Relaxed structures from a DFT study of CH2C(O)CHN(CH2)CH2O adsorbed on Cu(111)

They can include metastable forms and reference structures, such as a clean host or a free molecule. Learned potentials proposed many of the starting structures, and made any amorphous part.

A slab (C5Cu64H7NO2), relaxed in rev-vdW-DF2 with the first 32 atoms held:
79
Lattice="10.2041 0 0 -5.102 8.837 0 0 0 22.5" pbc="T T F"
Cu 1.276 0.736 6
Cu 3.826 0.736 6
Cu 6.378 0.736 6
Cu 8.929 0.736 6
Cu 0 2.946 6
Cu 2.551 2.946 6
Cu 5.102 2.946 6
Cu 7.653 2.946 6
Cu -1.276 5.155 6
Cu 1.275 5.155 6
Cu 3.826 5.155 6
Cu 6.378 5.155 6
Cu -2.551 7.364 6
Cu 0 7.364 6
Cu 2.551 7.364 6
Cu 5.102 7.364 6
Cu 0 0 8.083
Cu 2.551 0 8.083
Cu 5.102 0 8.083
Cu 7.653 0 8.083
Cu -1.276 2.209 8.083
Cu 1.275 2.209 8.083
Cu 3.826 2.209 8.083
Cu 6.378 2.209 8.083
Cu -2.551 4.418 8.083
Cu 0 4.418 8.083
Cu 2.551 4.418 8.083
Cu 5.102 4.418 8.083
Cu -3.827 6.628 8.083
Cu -1.276 6.628 8.083
Cu 1.276 6.628 8.083
Cu 3.826 6.628 8.083
Cu 2.528 1.489 10.125
Cu 5.085 1.49 10.127
Cu 3.806 3.697 10.123
Cu -0.031 5.903 10.137
Cu 2.527 5.914 10.123
Cu 5.082 5.91 10.133
Cu 1.244 8.123 10.133
Cu -0.017 1.493 10.225
Cu 7.644 1.49 10.163
Cu -1.314 3.674 10.2
Cu 1.231 3.697 10.153
Cu 6.373 3.691 10.155
Cu -2.593 5.92 10.17
Cu -3.85 8.134 10.178
Cu -1.333 8.1 10.177
Cu 3.809 8.127 10.161
Cu 6.317 0.729 12.187
Cu 3.844 0.765 12.182
Cu 2.557 3.004 12.164
Cu 5.038 2.965 12.184
Cu 6.325 5.123 12.191
Cu -1.307 5.199 12.179
Cu 1.257 5.221 12.186
Cu 3.767 5.163 12.167
Cu -0.034 7.384 12.21
Cu 2.483 7.38 12.184
Cu 5.002 7.359 12.163
Cu 8.882 0.728 12.259
Cu 1.384 0.825 12.251
Cu 7.536 2.925 12.312
Cu 0.023 3.047 12.266
Cu -2.556 7.401 12.308
O -4.029 7.027 13.74
C 1.623 1.005 14.345
C 7.607 2.451 14.341
O -0.294 3.036 14.267
C -1.189 2.103 14.391
C 9.396 0.711 14.547
H 1.545 2.076 14.533
N 0.489 0.286 14.729
H 2.538 0.526 14.704
H 6.899 1.681 14.671
H 7.389 3.443 14.752
H 8.642 0.007 14.9
C -4.378 7.672 14.93
H 4.897 7.245 15.346
H -3.558 7.583 15.665

A slab (C5Cu64H7NO2), relaxed in rev-vdW-DF2 with the first 32 atoms held:
79
Lattice="10.2041 0 0 -5.102 8.837 0 0 0 22.5" pbc="T T F"
Cu 1.276 0.736 6
Cu 3.826 0.736 6
Cu 6.378 0.736 6
Cu 8.929 0.736 6
Cu 0 2.946 6
Cu 2.551 2.946 6
Cu 5.102 2.946 6
Cu 7.653 2.946 6
Cu -1.276 5.155 6
Cu 1.275 5.155 6
Cu 3.826 5.155 6
Cu 6.378 5.155 6
Cu -2.551 7.364 6
Cu 0 7.364 6
Cu 2.551 7.364 6
Cu 5.102 7.364 6
Cu 0 0 8.083
Cu 2.551 0 8.083
Cu 5.102 0 8.083
Cu 7.653 0 8.083
Cu -1.276 2.209 8.083
Cu 1.275 2.209 8.083
Cu 3.826 2.209 8.083
Cu 6.378 2.209 8.083
Cu -2.551 4.418 8.083
Cu 0 4.418 8.083
Cu 2.551 4.418 8.083
Cu 5.102 4.418 8.083
Cu -3.827 6.628 8.083
Cu -1.276 6.628 8.083
Cu 1.276 6.628 8.083
Cu 3.826 6.628 8.083
Cu 2.518 1.483 10.137
Cu 5.076 1.495 10.129
Cu 1.254 3.706 10.132
Cu 3.829 3.702 10.118
Cu -1.318 8.108 10.138
Cu 1.249 8.12 10.121
Cu 3.799 8.113 10.142
Cu -0.016 1.483 10.193
Cu 7.643 1.496 10.169
Cu -1.309 3.692 10.171
Cu 6.391 3.684 10.175
Cu -2.571 5.916 10.181
Cu -0.027 5.884 10.173
Cu 2.509 5.885 10.16
Cu 5.074 5.924 10.154
Cu -3.878 8.121 10.171
Cu 0.032 2.962 12.148
Cu 2.589 2.989 12.143
Cu 2.448 7.359 12.148
Cu 6.302 0.735 12.172
Cu 8.835 0.716 12.193
Cu 3.834 0.774 12.188
Cu 5.083 2.962 12.206
Cu -1.421 5.226 12.228
Cu 3.796 5.153 12.198
Cu 6.306 5.162 12.2
Cu 4.993 7.33 12.247
Cu -0.055 7.407 12.166
Cu 1.345 0.795 12.271
Cu 1.3 5.197 12.273
Cu -2.627 7.434 12.251
Cu 7.627 2.893 12.394
O -0.173 4.538 13.64
O 4.471 8.598 13.948
C -3.358 8.722 14.213
C 0.426 0.476 14.311
C 8.121 2.293 14.414
H -3.342 7.638 14.404
H 7.879 1.242 14.576
H 2.569 0.423 14.688
C 0.326 1.834 14.732
N -0.779 2.616 14.847
H 7.39 2.974 14.87
C -0.478 4.062 14.919
H 1.254 2.324 15.03
H -1.367 4.569 15.33
H 0.38 4.196 15.6

A slab (C5Cu64H7NO2), relaxed in rev-vdW-DF2 with the first 32 atoms held:
79
Lattice="10.2041 0 0 -5.102 8.837 0 0 0 22.5" pbc="T T F"
Cu 1.276 0.736 6
Cu 3.826 0.736 6
Cu 6.378 0.736 6
Cu 8.929 0.736 6
Cu 0 2.946 6
Cu 2.551 2.946 6
Cu 5.102 2.946 6
Cu 7.653 2.946 6
Cu -1.276 5.155 6
Cu 1.275 5.155 6
Cu 3.826 5.155 6
Cu 6.378 5.155 6
Cu -2.551 7.364 6
Cu 0 7.364 6
Cu 2.551 7.364 6
Cu 5.102 7.364 6
Cu 0 0 8.083
Cu 2.551 0 8.083
Cu 5.102 0 8.083
Cu 7.653 0 8.083
Cu -1.276 2.209 8.083
Cu 1.275 2.209 8.083
Cu 3.826 2.209 8.083
Cu 6.378 2.209 8.083
Cu -2.551 4.418 8.083
Cu 0 4.418 8.083
Cu 2.551 4.418 8.083
Cu 5.102 4.418 8.083
Cu -3.827 6.628 8.083
Cu -1.276 6.628 8.083
Cu 1.276 6.628 8.083
Cu 3.826 6.628 8.083
Cu -0.028 1.479 10.137
Cu 5.071 1.479 10.131
Cu 7.627 1.487 10.128
Cu 6.345 3.699 10.127
Cu 5.088 5.912 10.122
Cu -3.854 8.134 10.145
Cu 3.781 8.096 10.148
Cu 2.503 1.5 10.163
Cu -1.297 3.703 10.152
Cu 1.25 3.712 10.155
Cu 3.773 3.686 10.158
Cu -2.554 5.892 10.165
Cu -0.034 5.901 10.23
Cu 2.527 5.929 10.156
Cu -1.288 8.102 10.154
Cu 1.246 8.089 10.208
Cu -0.108 2.943 12.136
Cu 1.223 0.697 12.243
Cu 8.868 0.745 12.157
Cu 3.787 0.773 12.167
Cu 6.33 0.788 12.18
Cu 7.579 2.95 12.182
Cu 5.078 2.962 12.2
Cu 1.354 5.201 12.196
Cu 3.867 5.171 12.158
Cu 6.343 5.162 12.199
Cu -2.619 7.373 12.18
Cu 5.092 7.369 12.185
Cu 2.575 2.998 12.268
Cu -1.344 5.115 12.346
Cu -0.123 7.416 12.281
Cu 2.598 7.422 12.329
O 1.145 2.471 13.653
O 0.105 7.352 14.288
C -0.985 4.696 14.415
C 1.263 6.776 14.389
C 2.482 7.548 14.399
C 1.388 5.325 14.452
H -1.286 5.725 14.639
N 0.358 4.451 14.725
H 2.345 8.587 14.71
H -1.639 3.919 14.817
H 2.365 4.939 14.754
H 3.378 7.07 14.806
C 0.782 3.044 14.883
H -0.069 2.498 15.322
H 1.639 3.032 15.579

A slab (C5Cu64H7NO2), relaxed in rev-vdW-DF2 with the first 32 atoms held:
79
Lattice="10.2041 0 0 -5.102 8.837 0 0 0 22.5" pbc="T T F"
Cu 1.276 0.736 6
Cu 3.826 0.736 6
Cu 6.378 0.736 6
Cu 8.929 0.736 6
Cu 0 2.946 6
Cu 2.551 2.946 6
Cu 5.102 2.946 6
Cu 7.653 2.946 6
Cu -1.276 5.155 6
Cu 1.275 5.155 6
Cu 3.826 5.155 6
Cu 6.378 5.155 6
Cu -2.551 7.364 6
Cu 0 7.364 6
Cu 2.551 7.364 6
Cu 5.102 7.364 6
Cu 0 0 8.083
Cu 2.551 0 8.083
Cu 5.102 0 8.083
Cu 7.653 0 8.083
Cu -1.276 2.209 8.083
Cu 1.275 2.209 8.083
Cu 3.826 2.209 8.083
Cu 6.378 2.209 8.083
Cu -2.551 4.418 8.083
Cu 0 4.418 8.083
Cu 2.551 4.418 8.083
Cu 5.102 4.418 8.083
Cu -3.827 6.628 8.083
Cu -1.276 6.628 8.083
Cu 1.276 6.628 8.083
Cu 3.826 6.628 8.083
Cu -0.016 1.475 10.121
Cu 2.526 1.494 10.127
Cu 7.623 1.487 10.141
Cu -1.308 3.679 10.142
Cu 5.084 5.9 10.141
Cu 3.799 8.102 10.122
Cu 5.096 1.511 10.165
Cu 1.251 3.727 10.154
Cu 3.826 3.691 10.174
Cu 6.354 3.717 10.196
Cu -2.573 5.892 10.194
Cu -0.02 5.915 10.166
Cu 2.504 5.899 10.153
Cu -3.823 8.098 10.165
Cu -1.301 8.104 10.16
Cu 1.228 8.12 10.166
Cu 6.363 0.733 12.21
Cu 8.927 0.73 12.175
Cu 1.262 0.751 12.204
Cu 3.776 0.797 12.158
Cu 0.008 2.899 12.158
Cu 7.684 2.936 12.202
Cu 2.516 2.969 12.197
Cu -1.258 5.075 12.159
Cu 3.755 5.199 12.181
Cu 2.529 7.401 12.184
Cu 5.048 7.42 12.185
Cu 5.023 3.01 12.28
Cu 1.247 5.186 12.344
Cu 6.27 5.28 12.3
Cu -2.564 7.387 12.261
Cu -0.029 7.457 12.25
O 6.394 2.634 13.734
O -1.238 6.93 14.026
C 0.633 5.461 14.314
C -0.806 5.717 14.32
C 6.325 5.628 14.379
H 1.214 6.333 14.637
H -3.476 6.626 14.561
C -1.664 4.621 14.65
H 0.946 4.535 14.81
N 7.187 4.608 14.811
H 5.316 5.488 14.779
H -1.173 3.693 14.943
C 6.574 3.27 14.966
H 5.606 3.414 15.476
H 7.25 2.676 15.607

A slab (C5Cu64H7NO2), relaxed in rev-vdW-DF2 with the first 32 atoms held:
79
Lattice="10.2041 0 0 -5.102 8.837 0 0 0 22.5" pbc="T T F"
Cu 1.276 0.736 6
Cu 3.826 0.736 6
Cu 6.378 0.736 6
Cu 8.929 0.736 6
Cu 0 2.946 6
Cu 2.551 2.946 6
Cu 5.102 2.946 6
Cu 7.653 2.946 6
Cu -1.276 5.155 6
Cu 1.275 5.155 6
Cu 3.826 5.155 6
Cu 6.378 5.155 6
Cu -2.551 7.364 6
Cu 0 7.364 6
Cu 2.551 7.364 6
Cu 5.102 7.364 6
Cu 0 0 8.083
Cu 2.551 0 8.083
Cu 5.102 0 8.083
Cu 7.653 0 8.083
Cu -1.276 2.209 8.083
Cu 1.275 2.209 8.083
Cu 3.826 2.209 8.083
Cu 6.378 2.209 8.083
Cu -2.551 4.418 8.083
Cu 0 4.418 8.083
Cu 2.551 4.418 8.083
Cu 5.102 4.418 8.083
Cu -3.827 6.628 8.083
Cu -1.276 6.628 8.083
Cu 1.276 6.628 8.083
Cu 3.826 6.628 8.083
Cu 5.066 1.504 10.14
Cu 7.626 1.486 10.135
Cu -0.028 5.9 10.146
Cu -3.851 8.117 10.13
Cu -1.314 8.114 10.123
Cu 1.24 8.107 10.126
Cu 3.81 8.112 10.123
Cu -0.019 1.501 10.152
Cu 2.522 1.513 10.152
Cu -1.276 3.683 10.175
Cu 1.24 3.699 10.213
Cu 3.791 3.721 10.204
Cu 6.356 3.702 10.157
Cu -2.603 5.89 10.177
Cu 2.515 5.897 10.155
Cu 5.084 5.891 10.159
Cu 1.26 0.711 12.177
Cu 3.787 0.72 12.184
Cu 6.347 0.728 12.179
Cu 8.893 0.726 12.185
Cu 5.083 2.887 12.18
Cu 7.666 2.92 12.176
Cu -1.318 5.175 12.18
Cu 1.217 5.268 12.22
Cu 3.796 5.33 12.247
Cu -2.584 7.373 12.205
Cu -0.059 7.423 12.176
Cu 2.51 7.447 12.162
Cu 5.097 7.42 12.18
Cu -0.034 2.865 12.329
Cu 2.549 2.919 12.264
Cu 6.36 5.179 12.308
O 5.84 3.755 13.788
O 0.943 5.048 14.224
C 3.675 5.637 14.343
C 0.231 2.786 14.397
C 1.259 3.8 14.382
C 2.659 3.398 14.501
H 2.715 6.127 14.503
N 3.691 4.292 14.697
H 4.556 6.162 14.721
H 0.516 1.792 14.757
H -0.734 3.139 14.774
H 2.868 2.397 14.884
C 5.054 3.739 14.936
H 4.921 2.709 15.311
H 5.51 4.37 15.72
